Relaxed structures: Fm-3m SrF2(111) on Pm-3m SrZrO3(100)

6 cells of SrF2(111) on 5 of SrZrO3(100), with [10-1] along [010]; the film is strained by +1.4% and −2.4% in the plane and +0.6% along its normal. The learned potential PET-MAD placed the film on the substrate, for up to three pairs of terminations. DFT then relaxed up to 6 Å on each side of the interface, with the rest of the substrate held and the rest of the film rigid, and the same atoms of each slab alone.

The interface (72 F, 75 O, 61 Sr and 25 Zr atoms), relaxed in r2SCAN+rVV10:
233
Lattice="4.1398 0 0 0 20.6991 0 0 0 53.76" pbc="T T F"
O 2.052 2.053 7.273
O 2.052 6.193 7.273
O 2.052 10.333 7.273
O 2.052 14.473 7.273
O 2.052 18.613 7.273
Sr 0.012 0.011 7.584
Sr 0.012 4.151 7.584
Sr 0.012 8.29 7.584
Sr 0.012 12.43 7.584
Sr 0.012 16.57 7.584
Zr 2.069 2.069 9.299
Zr 2.069 6.209 9.299
Zr 2.069 10.349 9.299
Zr 2.069 14.488 9.299
Zr 2.069 18.628 9.299
O 4.137 2.063 9.355
O 2.067 4.137 9.355
O 4.137 6.203 9.355
O 2.067 8.277 9.355
O 4.137 10.342 9.355
O 2.067 12.416 9.355
O 4.137 14.482 9.355
O 2.067 16.556 9.355
O 4.137 18.622 9.355
O 2.067 20.696 9.355
O 2.069 2.069 11.43
O 2.069 6.209 11.43
O 2.069 10.348 11.43
O 2.069 14.488 11.43
O 2.069 18.628 11.43
Sr 0 4.137 11.491
Sr 0 8.277 11.491
Sr 0 12.417 11.491
Sr 0 16.557 11.491
Sr 0 20.697 11.491
O 2.07 0 13.486
O 0 2.07 13.486
Zr 2.07 2.07 13.486
O 2.07 4.14 13.486
O 0 6.21 13.486
Zr 2.07 6.21 13.486
O 2.07 8.28 13.486
O 0 10.35 13.486
Zr 2.07 10.35 13.486
O 2.07 12.419 13.486
O 0 14.489 13.486
Zr 2.07 14.489 13.486
O 2.07 16.559 13.486
O 0 18.629 13.486
Zr 2.07 18.629 13.486
Sr 0 0 15.556
O 2.07 2.07 15.556
Sr 0 4.14 15.556
O 2.07 6.21 15.556
Sr 0 8.28 15.556
O 2.07 10.35 15.556
Sr 0 12.419 15.556
O 2.07 14.489 15.556
Sr 0 16.559 15.556
O 2.07 18.629 15.556
O 2.07 0 17.626
O 0 2.07 17.626
Zr 2.07 2.07 17.626
O 2.07 4.14 17.626
O 0 6.21 17.626
Zr 2.07 6.21 17.626
O 2.07 8.28 17.626
O 0 10.35 17.626
Zr 2.07 10.35 17.626
O 2.07 12.419 17.626
O 0 14.489 17.626
Zr 2.07 14.489 17.626
O 2.07 16.559 17.626
O 0 18.629 17.626
Zr 2.07 18.629 17.626
Sr 0 0 19.696
O 2.07 2.07 19.696
Sr 0 4.14 19.696
O 2.07 6.21 19.696
Sr 0 8.28 19.696
O 2.07 10.35 19.696
Sr 0 12.419 19.696
O 2.07 14.489 19.696
Sr 0 16.559 19.696
O 2.07 18.629 19.696
O 2.06 8.271 21.539
O 2.138 16.599 21.5
O 2.139 20.672 21.501
Zr 2.054 2.042 21.744
O 0.017 6.086 21.75
O 0.014 10.471 21.714
Zr 2.061 14.518 21.742
Zr 2.082 18.628 21.732
O 4.126 2.119 21.753
Zr 2.085 6.243 21.778
Zr 2.083 10.323 21.763
O 4.133 14.474 21.753
O 0.032 18.634 21.893
O 2.075 4.118 22.014
O 2.078 12.445 21.973
O 1.961 1.438 23.743
O 1.989 15.127 23.727
Sr 4.117 4.137 23.797
O 2.138 10.022 23.833
Sr 0.003 12.399 23.788
Sr 4.067 16.577 23.774
Sr 4.053 20.652 23.756
O 2.178 6.509 23.906
O 2.176 18.674 23.9
Sr 0.068 8.314 24.233
O 4.026 2.054 25.338
O 2.071 12.514 25.297
O 2.062 4.083 25.392
O 4.076 14.505 25.396
Zr 1.911 1.979 25.649
Zr 2.017 14.555 25.64
O 0.072 10.484 25.731
Zr 2.132 10.448 25.793
Zr 2.173 6.141 25.87
Zr 2.189 18.646 25.916
O 0.127 18.854 25.964
O 0.115 6.19 26.071
O 2.195 8.344 26.111
O 2.238 16.63 26.191
O 2.155 0.069 26.387
F 1.374 14.523 27.701
F 0.798 2.027 27.861
F 2.39 5.164 27.949
F 2.36 11.372 27.879
F 2.367 18.721 28.161
Sr 0.356 20.227 28.26
F 0.397 8.321 28.466
Sr 2.516 16.377 28.808
Sr 0.466 12.71 28.907
Sr 2.715 2.827 29.026
Sr 0.347 6.082 28.96
Sr 2.48 9.268 29.06
F 2.614 0.51 29.555
F 0.448 17.202 29.619
F 2.692 13.909 29.749
F 0.603 3.828 29.849
F 2.446 7.005 29.889
F 0.408 10.564 29.852
F 0.492 19.84 31.238
F 2.602 2.624 31.424
F 0.541 12.919 31.383
F 2.538 16.375 31.359
F 0.435 6.035 31.481
F 2.534 9.461 31.483
Sr 2.562 0.234 32.144
Sr 2.58 14.076 32.242
Sr 0.479 17.53 32.164
Sr 0.511 3.727 32.322
Sr 2.532 7.155 32.312
Sr 0.477 10.619 32.296
F 0.489 1.399 33.095
F 2.559 4.849 33.095
F 0.489 8.299 33.095
F 2.559 11.748 33.095
F 0.489 15.198 33.095
F 2.559 18.648 33.095
F 2.559 0.287 34.756
F 0.489 3.737 34.756
F 2.559 7.187 34.756
F 0.489 10.637 34.756
F 2.559 14.087 34.756
F 0.489 17.537 34.756
Sr 0.489 1.419 35.603
Sr 2.559 4.869 35.603
Sr 0.489 8.318 35.603
Sr 2.559 11.768 35.603
Sr 0.489 15.218 35.603
Sr 2.559 18.668 35.603
F 2.559 2.549 36.45
F 0.489 5.999 36.45
F 2.559 9.448 36.45
F 0.489 12.898 36.45
F 2.559 16.348 36.45
F 0.489 19.798 36.45
F 0.489 1.437 38.111
F 2.559 4.887 38.111
F 0.489 8.337 38.111
F 2.559 11.787 38.111
F 0.489 15.237 38.111
F 2.559 18.687 38.111
Sr 2.559 2.569 38.959
Sr 0.489 6.018 38.959
Sr 2.559 9.468 38.959
Sr 0.489 12.918 38.959
Sr 2.559 16.368 38.959
Sr 0.489 19.818 38.959
F 2.559 0.249 39.805
F 0.489 3.699 39.805
F 2.559 7.149 39.805
F 0.489 10.598 39.805
F 2.559 14.048 39.805
F 0.489 17.498 39.805
F 2.559 2.587 41.466
F 0.489 6.037 41.466
F 2.559 9.487 41.466
F 0.489 12.937 41.466
F 2.559 16.387 41.466
F 0.489 19.837 41.466
Sr 2.556 0.268 42.315
Sr 0.486 3.718 42.315
Sr 2.556 7.167 42.315
Sr 0.486 10.617 42.315
Sr 2.556 14.067 42.315
Sr 0.486 17.517 42.315
F 0.49 1.399 43.167
F 2.56 4.848 43.167
F 0.49 8.298 43.167
F 2.56 11.748 43.167
F 0.49 15.198 43.167
F 2.56 18.648 43.167
F 2.562 0.294 44.798
F 0.492 3.744 44.798
F 2.562 7.194 44.798
F 0.492 10.644 44.798
F 2.562 14.094 44.798
F 0.492 17.544 44.798
Sr 0.491 1.426 45.651
Sr 2.561 4.876 45.651
Sr 0.491 8.326 45.651
Sr 2.561 11.775 45.651
Sr 0.491 15.225 45.651
Sr 2.561 18.675 45.651
F 2.563 2.567 46.481
F 0.493 6.016 46.481
F 2.563 9.466 46.481
F 0.493 12.916 46.481
F 2.563 16.366 46.481
F 0.493 19.816 46.481

The strained slab of Fm-3m SrF2(111) alone (72 F and 36 Sr atoms), relaxed in r2SCAN+rVV10:
108
Lattice="4.1398 0 0 0 20.6991 0 0 0 32" pbc="T T F"
F 0.498 1.417 6.798
F 2.568 4.868 6.801
F 0.497 8.318 6.8
F 2.568 11.768 6.799
F 0.497 15.218 6.799
F 2.566 18.668 6.801
Sr 2.566 2.557 7.631
Sr 0.495 6.007 7.633
Sr 2.565 9.458 7.63
Sr 0.494 12.907 7.632
Sr 2.565 16.358 7.632
Sr 0.497 19.806 7.632
F 2.569 0.239 8.487
F 0.498 3.689 8.485
F 2.566 7.139 8.485
F 0.497 10.591 8.483
F 2.566 14.039 8.485
F 0.496 17.489 8.486
F 2.567 2.587 10.114
F 0.496 6.037 10.114
F 2.567 9.489 10.113
F 0.496 12.937 10.113
F 2.567 16.387 10.114
F 0.496 19.838 10.114
Sr 2.565 0.269 10.967
Sr 0.494 3.718 10.967
Sr 2.565 7.17 10.967
Sr 0.495 10.619 10.967
Sr 2.566 14.068 10.967
Sr 0.494 17.518 10.968
F 0.496 1.399 11.815
F 2.566 4.849 11.815
F 0.496 8.298 11.815
F 2.566 11.748 11.815
F 0.496 15.198 11.815
F 2.566 18.648 11.815
F 2.566 0.287 13.476
F 0.496 3.737 13.476
F 2.566 7.187 13.476
F 0.496 10.637 13.476
F 2.566 14.087 13.476
F 0.496 17.537 13.476
Sr 0.496 1.419 14.324
Sr 2.566 4.868 14.324
Sr 0.496 8.318 14.324
Sr 2.566 11.768 14.324
Sr 0.496 15.218 14.324
Sr 2.566 18.668 14.324
F 2.566 2.549 15.17
F 0.496 5.999 15.17
F 2.566 9.448 15.17
F 0.496 12.898 15.17
F 2.566 16.348 15.17
F 0.496 19.798 15.17
F 0.496 1.437 16.831
F 2.566 4.887 16.831
F 0.496 8.337 16.831
F 2.566 11.787 16.831
F 0.496 15.237 16.831
F 2.566 18.686 16.831
Sr 2.566 2.569 17.679
Sr 0.496 6.018 17.679
Sr 2.566 9.468 17.679
Sr 0.496 12.918 17.679
Sr 2.566 16.368 17.679
Sr 0.496 19.818 17.679
F 2.566 0.249 18.525
F 0.496 3.699 18.525
F 2.566 7.149 18.525
F 0.496 10.598 18.525
F 2.566 14.048 18.525
F 0.496 17.498 18.525
F 2.566 2.587 20.186
F 0.496 6.037 20.186
F 2.566 9.487 20.186
F 0.496 12.937 20.186
F 2.566 16.387 20.186
F 0.496 19.836 20.186
Sr 2.563 0.268 21.035
Sr 0.493 3.717 21.035
Sr 2.563 7.167 21.035
Sr 0.493 10.617 21.035
Sr 2.563 14.067 21.035
Sr 0.493 17.517 21.035
F 0.496 1.398 21.887
F 2.566 4.848 21.887
F 0.496 8.298 21.887
F 2.566 11.748 21.887
F 0.496 15.198 21.887
F 2.566 18.648 21.887
F 2.569 0.294 23.518
F 0.499 3.744 23.518
F 2.569 7.194 23.518
F 0.499 10.644 23.518
F 2.569 14.094 23.518
F 0.499 17.543 23.518
Sr 0.498 1.426 24.371
Sr 2.568 4.876 24.371
Sr 0.498 8.325 24.371
Sr 2.568 11.775 24.371
Sr 0.498 15.225 24.371
Sr 2.568 18.675 24.371
F 2.57 2.566 25.202
F 0.5 6.016 25.202
F 2.57 9.466 25.202
F 0.5 12.916 25.202
F 2.57 16.366 25.202
F 0.5 19.816 25.202

The interface (72 F, 75 O, 61 Sr and 25 Zr atoms), relaxed in r2SCAN+rVV10:
233
Lattice="4.1398 0 0 0 20.6991 0 0 0 51.84" pbc="T T F"
O 0.002 2.064 6.515
Zr 2.068 2.065 6.501
O 2.075 4.136 6.514
O 0.002 6.204 6.515
Zr 2.068 6.205 6.501
O 2.075 8.276 6.514
O 0.002 10.344 6.515
Zr 2.068 10.345 6.501
O 2.075 12.415 6.514
O 0.002 14.483 6.515
Zr 2.068 14.485 6.501
O 2.075 16.555 6.514
O 0.002 18.623 6.515
Zr 2.068 18.624 6.501
O 2.075 20.695 6.514
Sr 4.132 4.134 8.335
Sr 4.132 8.274 8.335
Sr 4.132 12.414 8.335
Sr 4.132 16.554 8.335
Sr 4.132 20.694 8.335
O 2.075 2.068 8.454
O 2.075 6.208 8.454
O 2.075 10.348 8.454
O 2.075 14.487 8.454
O 2.075 18.627 8.454
O 2.084 -0.001 10.543
O 0.004 2.07 10.541
Zr 2.071 2.069 10.546
O 2.084 4.139 10.543
O 0.004 6.21 10.541
Zr 2.071 6.209 10.546
O 2.084 8.279 10.543
O 0.004 10.35 10.541
Zr 2.071 10.349 10.546
O 2.084 12.419 10.543
O 0.004 14.489 10.541
Zr 2.071 14.489 10.546
O 2.084 16.558 10.543
O 0.004 18.629 10.541
Zr 2.071 18.628 10.546
Sr 0 0 12.592
O 2.07 2.07 12.592
Sr 0 4.14 12.592
O 2.07 6.21 12.592
Sr 0 8.28 12.592
O 2.07 10.35 12.592
Sr 0 12.419 12.592
O 2.07 14.489 12.592
Sr 0 16.559 12.592
O 2.07 18.629 12.592
O 2.07 0 14.662
O 0 2.07 14.662
Zr 2.07 2.07 14.662
O 2.07 4.14 14.662
O 0 6.21 14.662
Zr 2.07 6.21 14.662
O 2.07 8.28 14.662
O 0 10.35 14.662
Zr 2.07 10.35 14.662
O 2.07 12.419 14.662
O 0 14.489 14.662
Zr 2.07 14.489 14.662
O 2.07 16.559 14.662
O 0 18.629 14.662
Zr 2.07 18.629 14.662
Sr 0 0 16.732
O 2.07 2.07 16.732
Sr 0 4.14 16.732
O 2.07 6.21 16.732
Sr 0 8.28 16.732
O 2.07 10.35 16.732
Sr 0 12.419 16.732
O 2.07 14.489 16.732
Sr 0 16.559 16.732
O 2.07 18.629 16.732
O 2.07 0 18.802
O 0 2.07 18.802
Zr 2.07 2.07 18.802
O 2.07 4.14 18.802
O 0 6.21 18.802
Zr 2.07 6.21 18.802
O 2.07 8.28 18.802
O 0 10.35 18.802
Zr 2.07 10.35 18.802
O 2.07 12.419 18.802
O 0 14.489 18.802
Zr 2.07 14.489 18.802
O 2.07 16.559 18.802
O 0 18.629 18.802
Zr 2.07 18.629 18.802
Sr 0.019 16.56 20.749
Sr 0.003 0.148 20.839
O 1.94 2.114 20.841
Sr 0.015 4.195 20.772
O 2.173 6.152 20.847
Sr 4.104 8.332 20.758
O 1.989 10.164 20.827
Sr 4.135 12.475 20.864
O 2.114 14.674 20.92
O 2.148 18.384 20.899
O 2.003 12.4 22.598
O 1.988 20.69 22.688
O 4.041 1.978 22.832
O 4.068 10.36 22.838
Zr 2.008 2.083 22.946
O 2.052 4.13 22.867
O 0.066 6.183 22.862
Zr 2.113 6.212 22.933
O 2.085 8.255 22.864
Zr 2.016 10.344 22.9
O 0.062 18.505 22.946
O 0.034 14.534 23.008
Zr 2.124 18.65 22.975
Zr 2.112 14.477 23.084
O 2.061 16.551 23.504
Sr 0.049 4.205 24.611
Sr 3.983 8.31 24.605
Sr 0.169 12.332 24.639
Sr 0.136 0.04 24.697
Sr 4.069 16.792 24.838
O 1.808 10.177 24.94
O 1.627 2.182 24.961
O 2.408 6.152 24.985
O 2.191 13.746 25.005
O 2.37 19.134 24.989
F 3.316 1.028 26.824
F 0.726 4.672 26.886
F 3.211 8.395 26.909
F 3.091 15.611 26.937
F 0.603 18.292 26.868
F 0.649 11.969 26.978
Sr 1.127 2.343 27.595
Sr 2.836 5.986 27.567
Sr 2.745 13.099 27.648
Sr 1.084 9.608 27.661
Sr 2.796 19.549 27.655
Sr 0.955 16.339 28.118
F 0.899 0.015 28.53
F 3.017 3.563 28.469
F 0.913 7.178 28.468
F 2.998 10.744 28.55
F 0.756 14.076 28.654
F 2.97 17.435 28.821
F 2.951 6.001 30.148
F 0.929 2.52 30.154
F 0.918 9.491 30.174
F 2.893 12.962 30.218
F 2.946 19.805 30.237
F 0.898 16.358 30.452
Sr 0.879 0.247 31.049
Sr 2.983 3.685 31.012
Sr 0.884 7.141 31.017
Sr 2.974 10.606 31.048
Sr 0.851 14.012 31.143
Sr 2.964 17.537 31.211
F 2.958 1.38 31.929
F 0.888 4.83 31.929
F 2.958 8.28 31.929
F 0.888 11.73 31.929
F 2.958 15.18 31.929
F 0.888 18.63 31.929
F 0.888 0.269 33.59
F 2.958 3.719 33.59
F 0.888 7.169 33.59
F 2.958 10.619 33.59
F 0.888 14.068 33.59
F 2.958 17.518 33.59
Sr 2.958 1.4 34.438
Sr 0.888 4.85 34.438
Sr 2.958 8.3 34.438
Sr 0.888 11.75 34.438
Sr 2.958 15.2 34.438
Sr 0.888 18.649 34.438
F 0.888 2.53 35.284
F 2.958 5.98 35.284
F 0.888 9.43 35.284
F 2.958 12.88 35.284
F 0.888 16.33 35.284
F 2.958 19.78 35.284
F 2.958 1.419 36.945
F 0.888 4.869 36.945
F 2.958 8.319 36.945
F 0.888 11.768 36.945
F 2.958 15.218 36.945
F 0.888 18.668 36.945
Sr 0.888 2.55 37.793
Sr 2.958 6 37.793
Sr 0.888 9.45 37.793
Sr 2.958 12.9 37.793
Sr 0.888 16.35 37.793
Sr 2.958 19.799 37.793
F 0.888 0.231 38.639
F 2.958 3.68 38.639
F 0.888 7.13 38.639
F 2.958 10.58 38.639
F 0.888 14.03 38.639
F 2.958 17.48 38.639
F 0.888 2.569 40.3
F 2.958 6.019 40.3
F 0.888 9.469 40.3
F 2.958 12.918 40.3
F 0.888 16.368 40.3
F 2.958 19.818 40.3
Sr 0.886 0.249 41.15
Sr 2.955 3.699 41.15
Sr 0.886 7.149 41.15
Sr 2.955 10.599 41.15
Sr 0.886 14.049 41.15
Sr 2.955 17.498 41.15
F 2.959 1.38 42.001
F 0.889 4.83 42.001
F 2.959 8.28 42.001
F 0.889 11.73 42.001
F 2.959 15.18 42.001
F 0.889 18.629 42.001
F 0.891 0.276 43.632
F 2.961 3.726 43.632
F 0.891 7.176 43.632
F 2.961 10.625 43.632
F 0.891 14.075 43.632
F 2.961 17.525 43.632
Sr 2.96 1.407 44.485
Sr 0.89 4.857 44.485
Sr 2.96 8.307 44.485
Sr 0.89 11.757 44.485
Sr 2.96 15.207 44.485
Sr 0.89 18.657 44.485
F 0.892 2.548 45.316
F 2.962 5.998 45.316
F 0.892 9.448 45.316
F 2.962 12.898 45.316
F 0.892 16.348 45.316
F 2.962 19.797 45.316
